Relaxed surfaces of TeSr2S (P4/mmm)

Miller indices refer to the conventional cell with roughly a = 4.5 Å, c = 6.3 Å. A slab's termination, or an adsorbate's site, needn't be the most stable one. Unless it was free, the lattice is the bulk crystal's, which may come from another functional.

A (110) slab (5 S, 10 Sr and 5 Te atoms), relaxed in r2SCAN+rVV10:
20
Lattice="6.3774 0 0 0 6.3799 0 0 0 28.1548" pbc="T T F"
Te 3.189 0 7.405
Sr 0 0 7.658
S 0 3.19 7.988
Sr 3.189 3.19 8.047
Sr 3.189 0 10.817
Te 0 0 10.865
Sr 0 3.19 10.975
S 3.189 3.19 10.982
Sr 0 0 14.077
Te 3.189 0 14.077
S 0 3.19 14.077
Sr 3.189 3.19 14.077
Sr 0 3.19 17.179
S 3.189 3.19 17.173
Te 0 0 17.29
Sr 3.189 0 17.338
Sr 3.189 3.19 20.108
S 0 3.19 20.166
Sr 0 0 20.497
Te 3.189 0 20.75

A (001) slab (2 S, 4 Sr and 2 Te atoms), relaxed in r2SCAN+rVV10 with the first 4 atoms held:
8
Lattice="4.5095 0 0 0 4.5095 0 0 0 24.9698" pbc="T T F"
Sr 0 0 10.89
S 2.255 2.255 10.89
Te 0 0 14.08
Sr 2.255 2.255 14.08
Te 0 0 7.586
Sr 2.255 2.255 7.929
S 2.255 2.255 17.185
Sr 0 0 17.253
